Relaxed surfaces of Nb2NiSi2 (Immm)

Miller indices refer to the conventional cell with roughly a = 3.7 Å, b = 5.1 Å, c = 7.8 Å. A slab's termination, or an adsorbate's site, needn't be the most stable one. Unless it was free, the lattice is the bulk crystal's, which may come from another functional.

A (121) slab (8 Nb, 4 Ni and 8 Si atoms), relaxed in RPBE:
20
Lattice="5.0048 0 0 -0.2927 7.2038 0 0 0 21.6633" pbc="T T F"
Si 2.912 3.271 7.584
Nb 2.987 5.899 7.644
Si 0.465 6.756 7.7
Ni 4.305 1.342 7.874
Nb 0.427 4.131 8.327
Nb 1.854 1.437 9.372
Ni 2.964 4.095 9.835
Si 1.587 5.975 9.766
Si 4.355 2.298 9.895
Nb 4.124 6.808 10.192
Nb 0.505 4.189 11.472
Si 0.566 1.496 11.769
Ni 1.665 6.902 11.828
Si 3.041 5.022 11.897
Nb 3.068 2.356 12.292
Nb 4.201 6.866 13.337
Ni 0.616 2.451 13.79
Si 4.163 4.241 13.963
Nb 1.642 5.098 14.02
Si 2.009 0.522 14.08

A (121) slab with O added as an adsorbate (8 Nb, 4 Ni, 1 O and 8 Si atoms), relaxed in RPBE with the first 10 atoms held:
21
Lattice="5.0048 0 0 -0.2927 7.2038 0 0 0 21.6633" pbc="T T F"
Si 2.912 3.271 6.334
Nb 2.987 5.899 6.394
Si 0.465 6.756 6.45
Ni 4.305 1.342 6.624
Nb 0.427 4.131 7.077
Nb 1.854 1.437 8.122
Si 1.587 5.975 8.516
Si 4.355 2.298 8.645
Ni 2.964 4.095 8.585
Nb 4.124 6.808 8.942
Nb 0.511 4.178 10.206
Si 0.547 1.48 10.521
Si 3.05 5.019 10.644
Ni 1.672 6.903 10.606
Nb 3.059 2.366 11.014
Nb 4.174 6.813 12.146
Ni 0.632 2.474 12.539
Si 4.208 4.179 12.697
Si 1.871 0.618 12.807
Nb 1.683 5.116 12.784
O 2.679 6.837 13.714

A (121) slab with O added as an adsorbate (8 Nb, 4 Ni, 1 O and 8 Si atoms), relaxed in RPBE with the first 10 atoms held:
21
Lattice="5.0048 0 0 -0.2927 7.2038 0 0 0 21.6633" pbc="T T F"
Si 2.912 3.271 6.334
Nb 2.987 5.899 6.394
Si 0.465 6.756 6.45
Ni 4.305 1.342 6.624
Nb 0.427 4.131 7.077
Nb 1.854 1.437 8.122
Si 1.587 5.975 8.516
Si 4.355 2.298 8.645
Ni 2.964 4.095 8.585
Nb 4.124 6.808 8.942
Nb 0.476 4.184 10.23
Si 0.587 1.501 10.511
Si 3.025 5.033 10.638
Ni 1.667 6.9 10.571
Nb 3.078 2.37 11.046
Nb 4.199 6.871 12.081
Ni 0.586 2.348 12.562
Si 2.038 0.506 12.817
Si 4.13 4.26 12.779
Nb 1.64 5.078 12.834
O 0.439 3.964 13.958

A (121) slab with O added as an adsorbate (8 Nb, 4 Ni, 1 O and 8 Si atoms), relaxed in RPBE with the first 10 atoms held:
21
Lattice="5.0048 0 0 -0.2927 7.2038 0 0 0 21.6633" pbc="T T F"
Si 2.912 3.271 6.334
Nb 2.987 5.899 6.394
Si 0.465 6.756 6.45
Ni 4.305 1.342 6.624
Nb 0.427 4.131 7.077
Nb 1.854 1.437 8.122
Si 1.587 5.975 8.516
Si 4.355 2.298 8.645
Ni 2.964 4.095 8.585
Nb 4.124 6.808 8.942
Nb 0.474 4.174 10.168
Si 0.576 1.484 10.514
Ni 1.678 6.886 10.564
Si 3.023 5.026 10.681
Nb 3.075 2.344 11.031
Nb 4.18 6.91 12.117
Ni 0.622 2.453 12.519
Si 4.209 4.275 12.632
Si 1.996 0.541 12.798
Nb 1.707 5.073 13.202
O 1.707 4.858 14.912

A (112) slab (8 Nb, 4 Ni and 8 Si atoms), relaxed in RPBE:
20
Lattice="5.0048 0 0 -1.2617 6.1619 0 0 0 22.9898" pbc="T T F"
Si -0.576 5.223 7.296
Ni 0.591 1.196 7.999
Nb 3.299 2.922 7.995
Si 0.776 3.49 8.214
Nb 2.04 5.819 8.286
Si 2.002 1.455 9.762
Nb -0.468 5.222 10.073
Ni 1.969 3.691 10.294
Nb 4.515 2.162 10.497
Si 2.031 5.92 10.884
Si 3.35 3.923 12.106
Nb 2.128 1.52 12.493
Ni 3.412 6.152 12.696
Nb 0.844 4.621 12.917
Si -0.364 2.226 13.228
Nb 3.342 4.024 14.704
Si 0.862 0.191 14.776
Nb 3.344 0.759 14.995
Ni 1.047 2.485 14.991
Si 0.953 4.621 15.694

A (112) slab with O added as an adsorbate (8 Nb, 4 Ni, 1 O and 8 Si atoms), relaxed in RPBE with the first 11 atoms held:
21
Lattice="5.0048 0 0 -1.2617 6.1619 0 0 0 22.9898" pbc="T T F"
Si -0.576 5.223 6.046
Ni 0.591 1.196 6.749
Nb 3.299 2.922 6.745
Si 0.776 3.49 6.964
Nb 2.04 5.819 7.036
Si 2.002 1.455 8.512
Nb -0.468 5.222 8.823
Ni 1.969 3.691 9.044
Nb 4.515 2.162 9.247
Si 2.031 5.92 9.634
Si 3.35 3.923 10.856
Nb 2.136 1.536 11.213
Ni 3.4 6.159 11.417
Nb 0.851 4.592 11.676
Si -0.343 2.214 11.957
Si 0.833 0.194 13.379
Nb 3.362 3.947 13.536
Nb 3.314 0.831 13.833
Ni 1.073 2.509 13.761
Si 0.875 4.72 14.457
O 2.902 2.459 14.841
